Relaxed structures from a DFT study of Co on C's site in SiC (P63mc)

They can include metastable forms and reference structures, such as a clean host or a free molecule. Learned potentials proposed many of the starting structures, and made any amorphous part.

A periodic cell (C47CoSi48, charge +2, net moment 1 μB), relaxed in DD-RSH-CAM:
96
Lattice="0 0 10.0772 9.2335 5.3309 0 0 10.6619 0" pbc="T T T"
Si 4.601 2.664 0
Si 3.059 5.33 0.001
Si 1.53 7.997 0.003
Si 4.605 7.987 0.001
Si 6.146 10.663 0
Si 9.215 10.663 0.003
Co 0.983 11.133 1.444
C 1.527 2.623 1.886
C 3.075 5.304 1.889
C 6.179 5.346 1.87
C 1.542 7.951 1.903
C 4.599 7.99 1.892
C 7.647 8.019 1.885
C 9.225 10.647 1.893
C 3.072 10.653 1.9
C 6.144 10.673 1.889
C 4.62 13.326 1.889
C 7.726 13.346 1.876
Si 1.528 4.433 2.531
Si 4.627 4.429 2.524
Si 7.705 4.452 2.505
Si -0.001 7.084 2.536
Si 3.088 7.064 2.535
Si 6.131 7.116 2.526
Si 4.627 9.764 2.535
Si 7.671 9.798 2.53
Si 6.156 12.455 2.527
Si 9.14 7.266 2.634
Si 3.103 12.445 2.562
Si 1.707 9.583 2.745
C 1.535 4.431 4.418
C 4.614 4.433 4.408
C 0 7.097 4.423
C 3.076 7.093 4.424
C 6.145 7.107 4.412
C 4.616 9.771 4.423
C 7.687 9.774 4.416
C 3.069 12.426 4.438
C 6.152 12.44 4.413
C 7.711 15.111 4.389
C 9.214 7.117 4.462
C 1.565 9.731 4.542
Si 3.076 5.318 5.045
Si 6.143 5.332 5.019
Si 4.61 7.991 5.048
Si 6.154 10.663 5.045
Si 9.228 10.652 5.048
Si 4.618 13.325 5.047
Si 7.695 13.316 5.027
Si 1.541 2.668 5.062
Si 1.542 7.941 5.096
Si 7.66 8.013 5.058
Si 3.103 10.659 5.089
Si 9.23 15.985 5.054
C 1.525 2.657 6.944
C 4.604 2.661 6.93
C 3.063 5.319 6.931
C 6.129 5.317 6.898
C 9.209 5.327 6.94
C 4.604 7.994 6.932
C 7.672 8.01 6.924
C 6.141 10.664 6.93
C 9.223 10.654 6.934
C 7.676 13.323 6.912
C 1.532 7.971 6.958
C 3.072 10.659 6.962
Si 1.528 0.884 7.547
Si 6.141 3.549 7.549
Si 4.596 6.214 7.55
Si 7.634 6.236 7.495
Si 9.217 14.182 7.524
Si 3.071 3.55 7.561
Si 1.528 6.2 7.576
Si 3.071 8.871 7.568
Si 6.135 8.892 7.562
Si 9.216 8.885 7.559
Si 7.683 11.543 7.553
Si 4.615 11.553 7.568
C 6.14 3.552 9.449
C 4.588 6.215 9.45
C 7.585 6.257 9.371
C 9.205 14.189 9.424
C 1.525 0.884 9.461
C 3.066 3.554 9.455
C 1.52 6.218 9.47
C 3.066 8.875 9.461
C 6.134 8.892 9.458
C 9.213 8.882 9.456
C 7.68 11.547 9.453
C 4.61 11.554 9.46
Si 9.077 5.326 9.748
Si 3.103 10.636 10.049
Si 1.523 2.695 10.052
Si 6.109 5.327 10.056
Si 7.668 8.009 10.065
Si 7.668 13.314 10.064

A periodic cell (C47CoSi48, charge +1), relaxed in DD-RSH-CAM:
96
Lattice="0 0 10.0772 9.2335 5.3309 0 0 10.6619 0" pbc="T T T"
Si 4.602 2.66 0.002
Si 3.064 5.326 0.005
Si 1.523 7.988 0.006
Si 4.601 7.987 0.006
Si 7.676 7.99 0.006
Si 6.142 10.656 0.005
Si 9.215 10.657 0.007
Co 0.997 0.575 1.484
C 1.531 2.657 1.896
C 4.617 2.668 1.892
C 3.082 5.311 1.893
C 6.189 5.349 1.875
C 1.543 7.935 1.901
C 4.597 7.994 1.897
C 7.642 8.034 1.901
C 3.063 10.663 1.896
C 6.136 10.679 1.893
C 9.219 10.65 1.897
C 7.724 13.35 1.875
Si 1.53 4.441 2.534
Si 4.632 4.434 2.524
Si 7.745 4.473 2.489
Si -0.001 7.086 2.53
Si 3.082 7.073 2.534
Si 6.134 7.122 2.53
Si 4.609 9.771 2.534
Si 7.664 9.797 2.534
Si 6.153 12.459 2.524
Si 3.088 1.786 2.556
Si 9.14 7.235 2.63
Si 1.601 9.631 2.632
C 3.063 1.771 4.436
C 1.532 4.438 4.424
C 4.615 4.436 4.411
C 7.716 4.456 4.382
C 3.073 7.095 4.424
C 6.142 7.111 4.42
C 4.607 9.774 4.424
C 7.679 9.778 4.424
C 6.147 12.444 4.411
C 9.228 12.428 4.42
C 9.205 7.135 4.477
C 1.547 9.738 4.478
Si 0.003 0.004 5.044
Si 4.612 2.664 5.048
Si 3.075 5.322 5.046
Si 6.15 5.333 5.022
Si 4.604 7.994 5.049
Si 6.145 10.668 5.046
Si 9.223 10.655 5.049
Si 7.692 13.324 5.022
Si 1.532 2.672 5.067
Si 1.536 7.961 5.072
Si 7.661 8.014 5.071
Si 3.079 10.657 5.067
C 4.603 2.66 6.933
C 3.065 5.32 6.933
C 6.139 5.32 6.907
C 9.215 5.322 6.931
C 1.53 7.973 6.943
C 4.601 7.993 6.935
C 7.667 8.002 6.943
C 6.139 10.66 6.933
C 9.221 10.652 6.936
C 7.676 13.321 6.908
C 1.524 2.659 6.952
C 3.063 10.656 6.952
Si 7.66 6.221 7.528
Si 9.216 14.187 7.528
Si 1.52 0.88 7.561
Si 3.069 3.549 7.567
Si 6.143 3.548 7.551
Si 1.527 6.202 7.574
Si 4.602 6.213 7.556
Si 3.063 8.873 7.569
Si 6.133 8.886 7.573
Si 9.213 8.88 7.568
Si 4.607 11.549 7.567
Si 7.68 11.544 7.556
C 7.637 6.223 9.412
C 9.206 14.168 9.412
C 1.526 0.883 9.47
C 6.14 3.547 9.45
C 3.067 3.551 9.46
C 1.524 6.208 9.467
C 4.598 6.213 9.454
C 3.061 8.873 9.463
C 6.137 8.881 9.467
C 9.212 8.879 9.463
C 4.607 11.547 9.46
C 7.678 11.54 9.454
Si 9.132 5.275 9.918
Si 1.52 2.687 10.065
Si 6.128 5.325 10.061
Si 3.084 10.639 10.065
Si 7.674 13.311 10.061

A periodic cell (C47CoSi48, charge -1), relaxed in DD-RSH-CAM:
96
Lattice="0 0 10.0772 9.2335 5.3309 0 0 10.6619 0" pbc="T T T"
Si 4.608 2.662 0.002
Si 6.099 5.333 0.002
Si 3.062 5.352 0.006
Si 1.508 8.015 0.019
Si 4.601 7.993 0.004
Si 7.693 7.964 0.018
Si 6.164 10.641 0.007
Si 9.22 10.654 0.004
Si 7.667 13.281 0.003
Si 8.902 5.142 0.371
Co 1.262 0.729 1.323
C 1.586 2.728 1.878
C 4.614 2.666 1.895
C 3.043 5.338 1.897
C 6.035 5.342 1.887
C 1.515 7.972 1.909
C 4.589 7.991 1.896
C 7.659 7.99 1.908
C 6.141 10.63 1.897
C 9.213 10.646 1.896
C 3.153 10.677 1.878
C 7.642 13.221 1.887
Si 7.594 4.386 2.313
Si 1.523 4.449 2.519
Si 4.563 4.44 2.529
Si 3.058 7.101 2.533
Si 6.121 7.098 2.526
Si 4.611 9.761 2.519
Si 7.677 9.762 2.534
Si 6.125 12.396 2.529
Si 9.205 12.418 2.526
Si 0.002 1.85 2.555
Si 3.101 1.794 2.557
Si 1.601 9.741 2.557
C 7.708 4.452 4.311
C 3.063 1.771 4.435
C 1.529 4.443 4.416
C 4.6 4.434 4.422
C 3.065 7.105 4.429
C 6.139 7.105 4.419
C 9.215 7.122 4.441
C 1.54 9.753 4.442
C 4.611 9.768 4.416
C 7.683 9.767 4.429
C 6.138 12.432 4.422
C 9.221 12.429 4.42
Si 3.065 5.328 5.047
Si 6.161 5.322 5.009
Si 9.225 5.328 5.02
Si 4.605 7.994 5.046
Si 6.145 10.655 5.047
Si 9.224 10.656 5.046
Si 7.687 13.339 5.009
Si 1.524 2.669 5.055
Si 4.606 2.661 5.051
Si 1.524 7.986 5.062
Si 7.677 7.992 5.061
Si 3.071 10.651 5.055
C 1.525 2.66 6.938
C 4.604 2.66 6.933
C 3.063 5.329 6.929
C 6.151 5.321 6.915
C 9.217 5.324 6.925
C 1.516 7.99 6.949
C 4.603 7.995 6.931
C 7.676 7.983 6.949
C 3.064 10.655 6.938
C 6.144 10.653 6.929
C 9.223 10.654 6.932
C 7.682 13.332 6.916
Si 1.519 0.879 7.611
Si 6.145 3.55 7.561
Si 3.068 3.552 7.565
Si 1.524 6.216 7.575
Si 4.605 6.216 7.552
Si 7.691 6.198 7.59
Si 3.061 8.88 7.567
Si 6.144 8.877 7.574
Si 9.219 8.875 7.567
Si 4.609 11.545 7.565
Si 7.684 11.545 7.552
Si 9.212 14.226 7.59
C 1.679 0.971 9.426
C 4.584 6.231 9.442
C 7.686 11.52 9.442
C 6.142 3.548 9.459
C 3.099 3.598 9.452
C 1.521 6.224 9.467
C 7.636 6.2 9.482
C 3.065 8.881 9.459
C 6.149 8.87 9.467
C 9.222 8.879 9.459
C 4.664 11.55 9.452
C 9.187 14.178 9.483
Si 1.563 2.707 10.028
Si 3.124 10.666 10.028
